Relaxed surfaces of Rh (Fm-3m)

Miller indices refer to the conventional cell with roughly a = 3.8 Å. A slab's termination, or an adsorbate's site, needn't be the most stable one. Unless it was free, the lattice is the bulk crystal's, which may come from another functional.

A (111) slab (Rh7), relaxed in r2SCAN+rVV10:
7
Lattice="2.6782 0 0 -1.3391 2.3194 0 0 0 27.4605" pbc="T T F"
Rh 0 0 7.22
Rh 0 1.546 9.368
Rh 1.339 0.773 11.534
Rh 0 0 13.73
Rh 0 1.546 15.926
Rh 1.339 0.773 18.093
Rh 0 0 20.241

A (331) slab (Rh18), relaxed in r2SCAN+rVV10:
18
Lattice="2.6782 0 0 1.3391 5.837 0 0 0 29.1118" pbc="T T F"
Rh 2.677 0.034 7.296
Rh 1.338 2.144 8.085
Rh 2.677 4.263 8.873
Rh 2.677 0.613 9.791
Rh 1.338 2.79 10.656
Rh 2.678 4.927 11.511
Rh 2.677 1.226 12.381
Rh 1.339 3.368 13.253
Rh 2.678 5.527 14.106
Rh 2.679 1.846 15.006
Rh 1.339 4.005 15.859
Rh 1.34 0.31 16.73
Rh 2.679 2.446 17.601
Rh 1.34 4.583 18.456
Rh 1.34 0.923 19.321
Rh 2.68 3.11 20.238
Rh 1.34 5.229 21.027
Rh 1.34 1.502 21.816

A (110) slab (Rh12), relaxed in r2SCAN+rVV10:
12
Lattice="2.6782 0 0 0 3.7876 0 0 0 29.0702" pbc="T T F"
Rh 0 0 7.28
Rh 1.339 1.894 8.485
Rh 0 0 9.845
Rh 1.339 1.894 11.206
Rh 0 0 12.519
Rh 1.339 1.894 13.851
Rh 0 0 15.219
Rh 1.339 1.894 16.551
Rh 0 0 17.864
Rh 1.339 1.894 19.225
Rh 0 0 20.585
Rh 1.339 1.894 21.79

A (100) slab (Rh8), relaxed in r2SCAN+rVV10:
8
Lattice="2.6782 0 0 0 2.6782 0 0 0 27.5965" pbc="T T F"
Rh 0 0 7.233
Rh 1.339 1.339 9.053
Rh 0 0 10.954
Rh 1.339 1.339 12.855
Rh 0 0 14.741
Rh 1.339 1.339 16.642
Rh 0 0 18.544
Rh 1.339 1.339 20.363
